Relaxed structures from a DFT study of the aqueous cleavage of the Si-Br bond of SiH3-Br by water; 3 further explicit waters

They can include metastable forms and fragments. Learned potentials proposed many of the starting structures.

The reactants' complex (1 Br, 11 H, 4 O and 1 Si atoms, singlet), relaxed in B3LYP-D4 in a continuum of water:
17
pbc="F F F"
Si -0.036 1.229 2.088
Br -2.145 0.549 2.57
O -1.821 -0.549 -1.266
O 2.018 -0.56 -0.724
O -0.06 -2.171 0.078
O 0.261 1.026 -2.132
H 0.845 0.055 2.246
H -0.047 1.732 0.701
H 0.301 2.295 3.053
H -2.437 -0.114 -0.658
H -1.279 -1.155 -0.7
H 2.625 -0.986 -1.348
H 1.468 0.052 -1.274
H -0.098 -2.191 1.046
H 0.751 -1.648 -0.141
H 0.206 1.892 -1.702
H -0.551 0.543 -1.835

The products' complex (1 Br, 11 H, 4 O and 1 Si atoms, singlet), relaxed in B3LYP-D4 in a continuum of water:
17
pbc="F F F"
Si 0.359 -2.546 0.761
Br 1.556 -0.838 -2.946
O -2.235 1.461 1.331
O 0.228 1.343 0.577
O 0.465 2.071 -1.858
O 0.978 -1.11 0.181
H 1.357 -3.632 0.611
H -0.88 -2.914 0.033
H 0.064 -2.306 2.19
H -2.325 1.294 2.284
H -2.792 0.788 0.906
H 0.505 0.368 0.516
H 0.305 1.705 -0.388
H 1.148 2.748 -1.99
H 0.824 1.252 -2.283
H 1.199 -1.061 -0.792
H -0.752 1.375 0.867

An intermediate (1 Br, 11 H, 4 O and 1 Si atoms, singlet), relaxed in B3LYP-D4 in a continuum of water:
17
pbc="F F F"
Si -2.166 -0.989 0.846
Br -4.536 -1.196 2.089
O 1.634 -0.327 1.241
O 2.225 1.62 -0.647
O -0.537 -0.924 -0.039
O -0.114 0.815 -1.912
H -2.139 0.396 1.345
H -2.901 -1.283 -0.392
H -1.716 -2.07 1.734
H 1.968 0.367 0.624
H 2.311 -1.021 1.242
H 2.23 2.532 -0.314
H 3.056 1.53 -1.141
H -0.444 -0.286 -0.828
H 0.304 -0.772 0.516
H 0.746 1.166 -1.578
H 0.081 0.442 -2.786
